Relaxed structures: AuIr on amorphous Al2O3

The learned potential PET-MAD made the oxide and the electrode by melting and quenching. DFT then relaxed the atoms toward forces of 0.1 eV/Å.

A periodic stack of oxide and electrode (Al58Au39Ir39O87), relaxed in r2SCAN:
223
Lattice="10.5 0 0 0 10.5 0 0 0 28.4106" pbc="T T T"
Al 0.915 0.045 0.003
Al 2.29 5.842 0.016
O 8.808 2.018 0.244
O 0.687 6.325 0.449
O 8.71 7.951 0.418
O 4.284 9.847 0.444
Al 1.471 2.656 0.529
O 6.278 6.344 0.451
Al 8.329 9.758 0.556
O 3.274 2.189 0.734
O 8.919 5.435 0.663
Al 4.597 0.973 0.793
O 1.717 9.059 1.15
O 0.077 3.615 1.203
Al 4.969 5.41 1.168
Al 7.341 7.377 1.353
O 0.901 1.106 1.487
O 3.347 5.983 1.532
O 6.852 9.008 1.586
Al 10.339 5.264 1.892
Al 9.081 1.936 2.014
O 8.485 0.237 2.066
O 5.731 1.057 2.133
O 7.732 3.058 2.53
O 5.698 4.641 2.524
Al 6.829 10.235 2.844
Al 1.944 9.094 2.868
O 7.325 6.653 2.958
Al 7.576 4.782 3.12
O 0.945 5.88 3.126
Al 2.628 6.117 3.139
Al 0.951 0.901 3.264
Al 6.335 2.252 3.291
O 10.144 2.095 3.448
O 9.291 5.063 3.413
O 2.661 0.112 3.463
O 0.364 9.662 3.562
O 2.696 7.775 3.794
O 3.29 4.811 4.098
O 5.985 9.115 4.117
O 7.133 0.943 4.225
Al 5.1 4.603 4.206
O 4.979 2.792 4.282
Al 6.552 7.437 4.32
O 6.898 4.363 4.739
Al 10.244 5.725 4.822
O 5.235 6.342 4.779
O 1.398 1.585 5.066
Al 0.046 2.704 5.061
Al 2.62 0.373 5.24
Al 0.074 9.139 5.223
O 0.812 4.296 5.403
O 0.403 7.373 5.37
Al 2.374 7.822 5.625
Al 2.553 4.564 5.71
O 7.585 7.616 5.723
Al 5.316 9.701 5.697
O 4.26 0.646 5.828
Al 7.825 1.013 5.852
O 9.015 2.428 5.873
O 1.736 9.472 5.897
O 9.2 10.001 5.915
Al 4.904 2.328 5.992
O 8.899 5.318 6.133
Al 7.838 3.776 6.17
O 4.19 8.414 6.167
O 2.895 6.238 6.3
Al 4.659 6.721 6.438
O 6.609 2.335 6.48
O 3.732 3.542 6.505
O 6.78 10.122 6.625
Al 8.092 8.94 6.802
Al 7.79 6.367 7.123
O 6.003 6.305 7.427
O 8.564 7.75 8.001
Au 10.056 3.363 8.725
Au 7.306 4.119 8.662
Au 3.151 4.179 8.781
Au 9.678 0.658 9.018
Au 6.874 0.757 9.108
Au 1.496 9.647 9.065
Au 4.109 0.352 9.319
Au 4.484 6.592 9.362
Au 1.716 1.889 9.511
Ir 9.634 7.612 9.821
Ir 1.609 6.971 9.951
Au 5.171 2.801 10.07
Au 6.021 8.83 10.214
Ir 1.132 4.65 10.514
Ir 9 5.122 10.473
Au 8.235 2.491 10.897
Ir 3.401 8.578 10.904
Au 8.521 9.752 11.089
Ir 6.448 4.843 11.408
Ir 3.694 4.895 11.388
Ir 7.703 7.03 11.473
Ir 0.847 8.875 11.574
Ir 2.607 0.369 11.73
Au 6.247 0.84 11.85
Au 10.471 1.029 11.966
Ir 10.303 6.554 12.115
Ir 5.193 7.065 12.131
Ir 2.279 2.906 12.235
Au 10.105 3.723 12.638
Ir 2.375 6.878 12.593
Ir 4.822 3.12 12.865
Ir 4.541 9.571 13.08
Au 7.221 8.986 13.408
Au 7.433 3.368 13.559
Ir 4.075 5.396 13.929
Au 8.304 5.97 13.852
Au 9.881 8.693 13.925
Ir 1.972 9.466 13.876
Ir 3.33 1.287 13.985
Au 8.597 0.868 14.119
Au 1.157 5.104 14.437
Ir 5.842 1.151 14.51
Au 0.713 2.027 14.507
Ir 5.249 7.567 14.742
Ir 2.727 7.35 15.125
Ir 4.451 3.189 15.427
Ir 6.208 5.217 15.479
Ir 4.047 9.685 15.641
Au 9.15 4.716 16.15
Au 6.739 9.668 16.112
Au 7.975 7.3 16.225
Ir 6.993 2.789 16.284
Au 0.202 7.056 16.32
Ir 2.544 1.317 16.415
Au 9.451 9.778 16.446
Ir 9.341 2.074 16.467
Ir 2.991 5.031 16.537
Ir 1.657 9.399 16.53
Ir 0.977 3.477 17.026
Ir 5.024 1.166 17.081
Ir 5.042 6.852 17.264
Ir 5.331 4.272 17.711
Ir 2.591 7.263 17.788
Ir 0.586 0.981 17.879
Ir 4.186 9.164 18.145
Ir 3.266 2.983 18.187
Au 7.547 0.82 18.301
Au 7.212 6.091 18.691
Au 9.446 8.055 18.835
Au 6.754 8.751 18.846
Au 7.623 3.426 18.95
Ir 1.98 5.126 18.903
Au 9.825 5.285 18.902
Au 1.517 9.181 19.301
Au 5.072 0.684 19.692
Au 9.648 0.086 19.915
Au 10.394 2.792 19.896
Au 2.352 1.27 19.968
O 2.108 5.59 20.964
O 9.727 7.056 21.222
O 7.818 3.883 21.421
O 4.868 4.043 21.403
O 5.971 1.348 21.599
Al 6.47 4.842 21.775
Al 0.662 6.293 21.791
O 6.746 6.525 21.768
Al 3.461 4.995 21.939
O 7.264 8.839 22.02
Al 9.377 3.55 22.124
Al 8.33 7.429 22.146
Al 6.596 10.4 22.403
Al 5.423 2.701 22.561
Al 5.68 7.769 22.636
O 0.097 4.79 22.682
O 4.09 6.557 22.71
O 5.015 9.469 22.894
O 1.313 7.294 23.118
O 2.772 4.006 23.324
O 6.049 4.23 23.517
O 9.147 2.816 23.649
O 7.34 0.571 23.755
O 4.531 1.8 23.808
O 8.956 7.137 23.832
Al 1.121 4.382 24.077
Al 2.796 6.784 24.066
Al 4.277 10.457 24.118
O 6.319 7.23 24.198
O 2.607 0.456 24.522
Al 2.904 2.397 24.497
Al 8.252 1.722 24.599
Al 5.728 5.594 24.613
Al 0.065 7.18 24.687
O 1.238 2.84 24.908
O 1.359 5.879 25.015
O 3.143 8.332 25.019
O 4.113 5.962 25.25
O 0.306 8.951 25.217
Al 7.861 7.205 25.29
Al 1.932 9.598 25.442
O 5.187 0.035 25.645
O 9.55 0.994 25.634
O 7.923 8.958 25.807
Al 5.326 1.776 25.923
O 7.038 2.159 25.878
O 3.836 2.75 26.003
O 6.921 5.702 25.964
Al 9.471 9.788 26.134
Al 0.122 2.347 26.197
Al 4.148 7.405 26.244
O 9.488 6.88 26.275
Al 6.397 9.555 26.553
O 9.864 3.779 26.734
O 5.558 8.103 26.826
O 2.053 9.787 27.169
O 1.063 1.659 27.508
Al 6.499 5.149 27.546
O 3.069 7.238 27.639
Al 7.255 1.95 27.717
Al 3.803 3.213 27.734
O 7.221 0.078 27.758
O 5.365 1.9 27.801
O 9.851 9.927 27.876
O 7.336 3.743 27.977
O 2.265 4.136 28.047
O 4.818 4.636 27.986
Al 9.682 6.726 28.017
Al 9.126 3.776 28.286
Al 2.994 8.884 28.367

A periodic stack of oxide and electrode (Al58Au39Ir39O87), relaxed in r2SCAN:
223
Lattice="10.5 0 0 0 10.5 0 0 0 28.3162" pbc="T T T"
O 9.448 0.416 0.115
O 2.168 1.527 0.316
O 6.765 2.078 0.351
O 6.57 7.185 0.524
O 1.865 9.53 0.613
Al 7.825 0.741 0.847
O 10.398 2.944 0.905
Al 1.848 7.589 0.866
Al 10.47 9.591 0.878
O 4.705 3.192 1.133
Al 6.433 3.839 1.115
O 3.744 7.668 1.098
Al 1.117 4.438 1.26
Al 2.023 0.517 1.708
O 0.202 7.976 1.705
O 1.896 6.05 1.808
O 10.039 5.078 1.961
Al 9.332 3.472 2.189
O 6.018 5.292 2.265
Al 6.809 6.868 2.294
O 0.437 0.17 2.377
O 7.605 3.549 2.398
O 8.103 0.398 2.497
Al 3.701 2.937 2.546
O 2.189 3.764 2.506
Al 10.161 6.648 2.743
Al 4.03 7.672 2.846
O 3.254 1.176 2.888
O 8.398 6.972 3.102
O 5.753 8.058 3.102
Al 9.558 0.699 3.353
Al 2.19 5.307 3.545
O 9.669 2.478 3.625
Al 6.38 4.247 3.785
O 3.264 9.018 3.751
O 4.654 3.505 3.942
O 3.682 6.291 3.913
O 0.789 6.313 4.098
Al 3.82 0.176 4.217
O 5.574 0.081 4.568
Al 6.009 8.854 4.703
O 8.899 4.956 4.831
O 6.436 5.821 4.798
O 7.073 2.953 4.888
Al 8.146 6.542 4.927
O 9.536 10.435 4.937
Al 8.825 3.283 5.005
O 2.149 4.134 4.95
Al 4.797 6.208 5.388
O 7.504 8.351 5.351
Al 6.266 1.522 5.554
Al 3.049 8.616 5.601
Al 3.716 3.527 5.677
O 4.747 7.991 5.699
O 9.575 7.315 5.829
O 3.062 10.394 5.828
Al 0.637 6.525 5.87
Al 9.073 8.974 5.923
O 4.659 1.997 6.126
O 9.969 2.539 6.211
Al 1.028 3.534 6.233
O 1.872 7.656 6.308
Al 9.281 0.903 6.5
O 7.548 0.968 6.543
O 4.317 4.965 6.45
O 2.361 2.54 6.772
O 0.59 5.085 6.859
Al 3.353 1.135 7.103
O 9.646 9.891 7.31
Au 6.912 5.911 9.026
Au 4.78 0.587 9.098
Au 0.537 5.055 9.058
Au 4.026 5.637 9.091
Au 4.38 8.358 9.054
Au 7.482 0.923 9.184
Au 5.639 3.316 9.164
Au 1.636 7.75 9.19
Au 7.164 8.679 9.2
Au 8.336 3.548 9.252
Au 2.202 0.048 9.541
Au 0.292 2.214 9.501
Au 9.992 9.937 9.488
Au 2.956 2.878 9.556
Au 9.451 7.236 10.041
Au 2.268 4.952 11.214
Ir 8.849 1.668 11.42
Au 9.691 4.718 11.379
Au 5.592 9.746 11.39
Au 6.68 6.996 11.546
Ir 3.857 7.207 11.465
Au 6.693 4.12 11.649
Au 4.58 2.079 11.657
Ir 0.488 0.005 11.924
Ir 1.182 7.551 11.852
Au 8.362 9.548 11.883
Ir 2.908 9.439 12.395
Ir 0.557 2.507 12.45
Au 9.12 7.169 12.945
Ir 6.899 1.373 13.107
Ir 4.513 5.238 13.074
Ir 8.725 3.262 13.44
Ir 2.724 3.505 13.531
Ir 0.785 5.441 13.498
Ir 5.221 7.901 13.567
Ir 4.651 0.163 13.781
Ir 2.069 0.993 13.781
Ir 2.749 7.164 14.001
Ir 0.896 9.072 14.008
Ir 5.004 2.727 14.319
Ir 6.79 4.699 14.281
Au 9.174 0.832 14.441
Ir 7.05 9.601 14.378
Ir 0.505 3.181 15.005
Ir 9.182 5.256 15.025
Ir 7.319 7.065 15.122
Ir 4.71 6.215 15.516
Ir 2.383 4.962 15.642
Ir 0.547 7.014 15.585
Ir 9.35 8.93 15.608
Ir 4.841 9.09 15.818
Ir 0.811 0.51 16.012
Ir 3.456 0.871 15.986
Ir 2.354 8.857 16.278
Au 6.24 1.043 16.414
Au 8.472 2.97 16.356
Ir 5.827 3.774 16.41
Ir 2.064 2.785 17.034
Ir 7.035 8.857 16.968
Ir 0.149 4.789 17.089
Ir 8.878 6.919 17.203
Ir 6.415 6.196 17.462
Au 8.744 0.367 17.626
Ir 3.952 4.962 17.732
Ir 1.852 6.721 17.745
Ir 4.177 7.547 17.805
Au 0.14 9.006 18.097
Au 4.438 2.358 18.36
Au 2.027 0.532 18.621
Au 10.313 2.385 18.593
Au 4.572 10.128 18.56
Au 8.524 4.692 18.817
Au 7.226 2.279 18.865
Au 1.773 4.439 19.316
Au 6.223 8.065 19.465
Au 5.897 4.63 19.612
Au 10.349 6.594 19.553
Au 2.231 8.219 19.836
Al 3.168 0.298 21.021
O 4.56 1.555 21.247
O 7.571 8.109 21.212
O 7.363 0.516 21.341
O 9.81 3.003 21.486
O 2.013 9.573 21.578
O 9.788 0.262 21.665
O 2.146 1.819 21.717
Al 8.721 1.686 21.773
Al 8.418 9.528 21.875
O 4.588 9.694 21.919
Al 5.753 0.541 22.04
O 3.983 4.321 22.223
Al 3.635 2.617 22.256
Al 0.796 2.787 22.345
Al 7.158 6.802 22.268
O 5.328 6.881 22.416
Al 0.506 9.734 22.376
O 7.032 4.959 22.599
O 9.845 8.425 22.597
Al 5.281 5.19 22.909
Al 4.424 8.315 22.972
O 1.559 4.183 23.157
O 8.135 2.204 23.421
O 7.999 9.803 23.609
O 5.85 1.151 23.665
Al 8.024 3.948 23.727
O 7.753 7.151 23.871
O 0.379 2.246 24.019
O 3.653 2.563 24.045
Al 3.131 4.291 24.091
O 2.984 8.216 24.053
O 0.767 10.064 24.133
Al 9.047 8.361 24.235
O 9.5 4.681 24.418
Al 7.499 0.775 24.529
O 5.365 8.642 24.456
O 4.738 5.024 24.582
Al 0.581 3.904 24.739
Al 1.481 8.642 24.895
Al 0.16 0.942 25.125
Al 4.827 1.62 25.097
O 0.032 7.671 25.168
Al 6.7 7.774 25.169
O 7.285 4.039 25.386
O 2.061 4.759 25.462
Al 3.926 9.037 25.504
O 3.773 0.309 25.665
O 9.021 0.555 25.66
O 8.082 8.582 25.896
O 6.341 0.719 25.955
Al 8.89 4.397 26.119
Al 5.644 4.666 26.195
O 6.374 6.436 26.232
O 10.287 3.379 26.42
O 2.319 9.04 26.38
O 1.183 1.137 26.52
O 4.902 2.96 26.472
Al 10.349 7.216 26.879
O 4.964 8.6 26.956
Al 8.713 9.875 27.04
Al 2.473 5.328 27.081
O 9.07 5.949 27.069
Al 5.748 10.173 27.246
Al 2.605 0.226 27.253
O 4.171 5.752 27.297
Al 7.412 6.237 27.622
O 1.419 6.732 27.582
Al 0.822 2.489 27.743
O 9.931 8.688 27.678
O 6.792 4.619 27.883
O 1.815 4.045 28.017
O 4.435 0.514 28.084
Al 5.064 2.153 28.058
Al 4.857 7.213 28.07
O 7.218 9.918 28.12

A periodic stack of oxide and electrode (Al58Au39Ir39O87), relaxed in r2SCAN:
223
Lattice="10.5 0 0 0 10.5 0 0 0 28.9708" pbc="T T T"
O 8.748 8.639 0.088
O 6.473 0.244 0.34
O 1.024 0.797 0.295
O 6.143 7.626 0.42
O 8.685 2.054 0.495
Al 6.882 6.066 0.607
Al 9.854 7.403 0.75
Al 7.059 9.079 0.682
Al 10.208 1.545 1.17
Al 2.522 1.562 1.292
O 5.406 5.186 1.34
Al 3.845 6.175 1.25
Al 2.406 8.91 1.454
O 8.418 6.565 1.579
Al 7.507 1.095 1.73
O 0.881 7.872 1.699
O 3.528 2.915 1.982
O 2.73 0.003 2.234
O 6.427 2.364 2.228
O 3.639 7.779 2.196
O 1.002 2.224 2.318
Al 5.21 3.56 2.279
O 2.566 5.378 2.272
O 7.334 9.756 2.349
O 9.286 0.942 2.592
Al 1.458 6.6 2.922
Al 8.676 6.193 3.234
O 10.417 5.848 3.283
Al 2.806 3.779 3.398
Al 0.052 1.467 3.692
O 4.54 4.319 3.794
O 8.264 4.623 3.908
Al 7.259 9.076 3.942
Al 2.742 0.375 3.979
Al 3.999 7.917 4.046
O 8.465 7.684 4.175
O 5.858 8.029 4.219
O 2.114 7.51 4.281
O 3.08 2.054 4.402
O 1.022 0.183 4.484
Al 10.286 4.535 4.504
O 1.622 4.465 4.629
O 10.15 2.765 4.746
O 3.761 9.626 4.667
O 7.292 10.333 5.251
Al 4.769 4.944 5.411
O 4.246 6.663 5.417
O 5.794 2.537 5.571
Al 7.839 4.484 5.643
Al 4.106 2.276 5.875
O 6.401 5.482 5.913
O 9.359 5.547 5.878
Al 5.894 7.294 5.929
Al 9.022 7.313 5.864
Al 1.634 7.552 5.991
O 10.46 8.279 6.007
Al 7.084 1.547 6.138
Al 0.596 9.972 6.119
O 8.256 2.905 6.399
O 3.655 3.948 6.38
Al 1.945 4.443 6.443
Al 3.811 9.749 6.508
Al 10.009 2.401 6.562
O 7.547 7.904 6.629
O 10.099 0.689 6.748
O 2.143 9.141 6.658
O 5.263 8.796 6.833
O 3.786 0.913 6.858
O 1.758 6.114 6.89
Al 6.886 9.55 6.891
O 0.774 3.404 7.115
O 6.943 0.605 7.607
Au 1.434 6.419 9.099
Au 9.232 6.062 9.364
Au 3.695 1.038 9.484
Au 6.663 5.44 9.476
Au 4.131 6.347 9.52
Au 3.04 8.898 9.502
Au 0.951 1.086 9.641
Au 6.372 1.437 9.626
Au 8.485 3.303 9.674
Au 4.637 3.674 10.04
Au 0.626 3.841 10.062
Au 0.213 8.823 10.119
Au 8.918 0.563 10.209
Au 8.017 8.422 10.279
Ir 2.471 2.436 11.497
Ir 2.671 5.028 11.49
Ir 0.359 6.355 11.539
Au 5.827 7.357 11.484
Ir 4.399 9.73 11.712
Ir 2.537 7.638 11.897
Ir 5.287 1.815 12.007
Ir 1.746 10.219 11.963
Ir 6.935 10.332 12.029
Au 8.242 5.937 12.087
Au 8.017 2.342 12.365
Au 10.053 4.026 12.812
Au 6.184 4.348 12.803
Ir 9.655 0.09 12.946
Ir 3.434 0.987 13.44
Ir 1.004 1.777 13.443
Ir 3.698 3.66 13.396
Ir 0.511 8.365 13.393
Ir 4.15 6.303 13.471
Au 8.361 8.355 13.474
Ir 1.66 5.664 13.751
Au 5.679 8.759 13.921
Ir 3.039 8.959 13.985
Ir 7.374 0.358 14.497
Au 6.874 6.339 14.589
Ir 5.425 2.094 14.711
Ir 9.384 1.936 14.784
Ir 9.78 6.348 14.8
Ir 0.619 3.952 15.319
Ir 2.644 2.377 15.415
Au 1.094 10.15 15.566
Ir 3.779 4.913 15.669
Ir 1.522 7.417 15.679
Ir 6.423 4.154 15.921
Ir 4.129 7.478 15.9
Au 4.691 10.293 16.068
Au 6.966 8.611 16.488
Ir 9.014 0.065 16.553
Ir 7.069 1.758 16.693
Ir 8.911 3.668 16.653
Ir 9.638 8.159 16.66
Ir 0.346 1.896 16.901
Ir 7.934 6.077 17.108
Ir 0.071 5.713 17.179
Ir 4.684 3.039 17.431
Ir 2.074 3.775 17.54
Ir 2.645 6.258 17.608
Ir 2.895 1.209 17.654
Ir 5.254 5.707 17.689
Au 2.778 8.976 17.808
Ir 6.959 3.879 18.393
Au 0.29 10.034 18.707
Au 5.535 0.701 18.781
Au 5.377 8.409 18.813
Au 8.027 9.472 19.21
Au 8.484 1.75 19.299
Au 9.9 7.319 19.315
Au 9.339 4.412 19.539
Au 0.8 2.249 19.56
Au 7.177 6.347 19.733
Au 1.349 5.38 19.834
Au 3.411 3.4 19.863
Au 2.92 0.177 19.998
Au 4.079 6.223 20.012
Al 8.801 9.983 21.666
O 0.002 9.11 21.779
Al 8.485 2.169 21.935
O 9.822 0.921 22.044
O 7.035 6.139 22.104
O 2.679 9.929 22.087
O 7.438 0.621 22.197
O 7.189 3.473 22.22
O 3.434 6.701 22.168
O 4.944 1.482 22.317
Al 0.938 0.064 22.409
O 1.599 1.924 22.418
O 5.385 8.886 22.367
Al 3.581 8.459 22.521
O 9.525 3.502 22.636
O 3.88 3.717 22.609
O 9.797 6.133 22.551
Al 8.339 4.988 22.655
Al 5.898 0.069 22.811
Al 3.292 1.914 22.765
Al 5.604 3.11 22.77
Al 6.711 7.698 22.772
Al 9.91 7.843 22.799
O 8.249 8.589 22.757
Al 0.621 3.17 23.237
Al 3.084 5.263 23.157
O 1.39 4.792 23.556
O 0.989 10.213 24.166
Al 10.444 5.817 24.324
O 0.353 7.59 24.327
O 3.267 8.23 24.262
O 3.248 1.477 24.485
O 5.677 2.995 24.539
O 8.522 5.422 24.483
O 6.251 7.417 24.499
O 5.681 0.082 24.561
O 4.01 5.531 24.71
O 0.601 2.535 24.884
Al 4.519 7.226 25.079
Al 1.638 8.665 25.122
Al 1.687 0.964 25.233
Al 4.814 1.579 25.362
Al 7.371 6.343 25.482
Al 5.045 4.304 25.604
O 0.261 5.272 26.082
Al 5.843 9.662 26.116
O 2.273 9.985 26.235
O 6.142 5.427 26.26
O 4.117 3.061 26.421
Al 0.482 3.372 26.468
O 2.081 7.329 26.484
O 4.713 8.253 26.552
O 8.57 6.957 26.68
O 7.411 9.412 26.691
O 5.072 0.585 26.845
O 1.493 1.731 26.942
Al 8.863 8.71 27.227
O 10.425 9.441 27.163
O 9.406 3.584 27.281
Al 9.311 5.458 27.404
Al 1.556 5.927 27.486
Al 2.877 2.712 27.554
O 1.826 4.133 27.614
Al 3.279 8.036 27.592
Al 1.329 10.325 27.73
O 6.379 2.738 28.071
Al 7.98 3.234 28.324
Al 5.435 1.347 28.377
O 0.036 6.28 28.499
O 7.9 5.025 28.571
O 3.134 6.521 28.617
O 2.556 9.211 28.708
O 3.626 1.689 28.796

A periodic stack of oxide and electrode (Al58Au39Ir39O87), relaxed in r2SCAN:
223
Lattice="10.5 0 0 0 10.5 0 0 0 28.1291" pbc="T T T"
O 7.694 3.28 0.078
O 8.674 5.886 0.099
O 7.945 0.546 0.193
Al 4.628 5.264 0.464
O 5.041 3.484 0.649
Al 7.409 7.131 0.634
O 5.627 6.666 0.687
O 3.51 8.601 0.929
O 2.91 5.423 0.966
O 4.326 0.842 1.154
Al 1.881 7.716 1.217
Al 0.484 2.216 1.325
Al 2.709 10.296 1.334
O 0.42 6.471 1.358
Al 6.635 3.297 1.524
O 6.787 8.708 1.541
O 1.269 3.657 1.837
Al 5.066 8.172 1.826
Al 8.243 0.733 1.875
O 1.858 1.268 1.965
O 1.26 9.248 2
O 9.555 1.889 2.326
O 8.059 6.756 2.317
O 6.74 1.635 2.359
Al 1.821 5.276 2.478
O 8.998 9.791 2.475
O 6.473 4.564 2.653
Al 9.747 6.37 2.725
Al 5.139 0.876 2.823
O 2.441 6.987 2.848
Al 7.928 8.471 2.94
O 4.815 9.652 2.955
Al 2.423 2.65 3.08
O 5.299 7.286 3.422
O 2.959 4.332 3.51
Al 0.134 9.289 3.456
O 3.989 1.936 3.655
O 0.287 5.326 3.679
Al 6.275 5.837 3.817
O 9.554 7.814 3.812
Al 10.046 1.768 4.017
O 1.188 2.288 4.331
Al 2.725 7.591 4.472
Al 5.47 9.001 4.487
O 10.123 0.11 4.575
O 7.242 8.611 4.606
O 1.283 8.57 4.736
O 5.76 0.517 4.861
O 8.697 2.389 4.96
Al 3.562 4.736 5.112
O 7.591 5.961 5.109
O 5.24 5.179 5.178
Al 4.39 1.895 5.443
Al 0.688 5.382 5.41
Al 8.605 7.462 5.434
O 3.926 8.652 5.367
O 2.394 6.069 5.45
Al 7.111 1.553 5.552
O 5.953 2.822 5.899
O 3.227 3.254 5.986
O 2.996 0.847 6.118
Al 1.672 2.284 6.087
O 10.199 6.617 6.127
Al 6.659 4.577 6.215
Al 9.549 0.115 6.295
O 0.537 3.873 6.276
Al 0.554 8.167 6.344
O 9.419 8.867 6.429
Al 9.507 2.988 6.547
Al 3.15 9.672 6.696
O 7.982 0.694 6.755
O 0.095 1.512 6.787
O 8.149 3.943 6.99
O 1.711 8.945 7.322
Au 6.085 6.415 8.068
Au 4.73 8.76 8.488
Au 4.303 1.031 8.759
Au 8.324 7.998 8.836
Au 6.947 10.419 8.803
Au 8.343 5.065 8.935
Au 5.446 4.029 9.234
Au 2.766 3.372 9.449
Au 0.131 6.538 9.718
Au 10.496 9.554 9.786
Au 0.086 3.564 9.941
Au 8.999 1.324 10.069
Au 2.399 8.204 10.135
Au 2.055 0.904 10.491
Au 4.817 6.74 10.521
Au 6.141 1.722 10.78
Au 4.786 9.78 11.026
Au 7.889 6.574 11.148
Au 2.306 5.581 11.237
Au 8.033 3.675 11.286
Au 7.827 9.461 11.283
Ir 4.25 3.731 11.691
Au 10.424 8.049 12.093
Ir -0.001 0.731 12.326
Au 10.228 5.104 12.28
Ir 1.776 3.014 12.374
Ir 2.301 9.535 12.548
Ir 5.848 5.533 12.7
Ir 4.059 1.287 12.866
Ir 8.047 1.368 12.985
Ir 4.522 7.914 12.981
Ir 6.136 3.051 13.217
Ir 6.237 9.977 13.497
Ir 7.449 7.476 13.632
Ir 2.107 7.031 13.676
Ir 9.002 9.632 13.874
Ir 10.087 2.73 14.008
Ir 7.983 4.814 13.986
Ir 1.692 1.061 14.17
Ir 3.49 3.368 14.306
Ir 1.311 4.723 14.475
Ir 9.957 6.758 14.494
Ir 4.276 5.974 14.605
Ir 3.77 9.867 14.633
Ir 0.979 9.058 14.806
Ir 5.462 1.405 15.148
Ir 7.853 2.482 15.42
Ir 5.661 8.159 15.383
Ir 5.761 4.056 15.619
Ir 9.973 0.621 15.79
Ir 7.387 10.328 15.911
Ir 9.676 4.485 15.957
Ir 7.751 6.406 16.062
Ir 1.157 2.686 16.205
Au 2.807 7.602 16.342
Ir 9.281 8.534 16.273
Ir 3.039 4.731 16.507
Ir 2.147 0.171 16.555
Ir 3.744 2.222 16.759
Ir 5.258 6.192 17.04
Ir 4.871 10.159 16.971
Ir 7.487 4.231 17.482
Ir 6.84 8.396 17.622
Au 0.872 5.899 17.735
Au 8.186 1.532 18.048
Au 0.876 8.695 18.14
Au 8.781 6.534 18.513
Au 0.477 0.995 18.602
Au 9.953 3.588 18.567
Au 5.615 2.631 18.759
Au 2.209 3.336 18.835
Au 3.605 8.52 18.829
Au 8.901 9.496 18.99
Au 3.425 0.797 19.118
Au 3.323 5.814 19.108
Au 6.236 0.026 19.391
Au 5.992 5.23 19.48
Au 6.038 7.868 20.049
O 9.343 6.186 20.615
O 10.453 0.736 21.111
O 2.8 0.59 21.351
Al 10.129 7.478 21.503
O 1.149 8.462 21.604
Al 1.256 10.253 21.631
O 7.708 1.922 21.732
Al 8.902 4.896 21.684
Al 9.402 1.814 21.928
O 10.053 3.546 21.925
O 7.184 4.614 21.948
O 4.811 3.087 22.096
Al 3.415 1.96 22.198
O 8.962 8.414 22.344
Al 6.552 2.995 22.372
O 0.715 6.144 22.394
O 6.147 7.467 22.406
O 2.446 3.441 22.548
Al 0.969 4.356 22.674
Al 1.993 7.375 22.88
O 3.285 6.051 22.962
Al 3.982 4.4 23.103
O 3.466 8.494 23.069
Al 7.441 8.617 23.115
O 8.858 5.723 23.312
Al 7.095 6.033 23.262
O 1.423 10.469 23.438
Al 4.651 7.168 23.457
O 6.872 10.12 23.63
O 9.378 1.257 23.687
O 5.525 5.336 23.72
O 3.908 1.093 23.751
Al 3.108 10.016 23.843
O 6.484 2.354 24.13
Al 7.668 0.993 24.237
O 0.621 4.615 24.371
Al 10.235 6.214 24.382
O 7.354 7.458 24.497
O 1.02 7.569 24.516
Al 0.294 0.712 24.556
O 4.149 3.717 24.799
Al 4.856 2.112 24.869
O 4.803 7.086 25.273
O 0.948 2.122 25.454
Al 4.972 5.25 25.539
O 3.01 9.408 25.505
Al 0.182 3.724 25.792
O 7.928 0.735 25.987
O 9.553 6.034 25.991
Al 6.42 7.532 25.999
Al 1.385 8.634 25.96
O 0.483 10.195 25.992
O 8.986 3.382 26.131
O 6.596 5.521 26.33
O 4.652 1.345 26.482
O 5.648 9.347 26.655
Al 4.057 10.077 26.767
Al 8.156 4.827 26.889
Al 1.315 1.184 26.959
O 3.926 5.044 26.958
Al 7.292 9.913 27.13
O 0.806 4.704 27.18
O 7.662 8.139 27.224
Al 8.558 1.96 27.268
O 1.159 7.661 27.45
O 2.525 2.641 27.631
Al 10.393 6.279 27.619
O 2.522 0.062 27.669
Al 2.414 4.404 27.708
O 10.374 1.758 27.877
Al 4.157 2.098 28.061
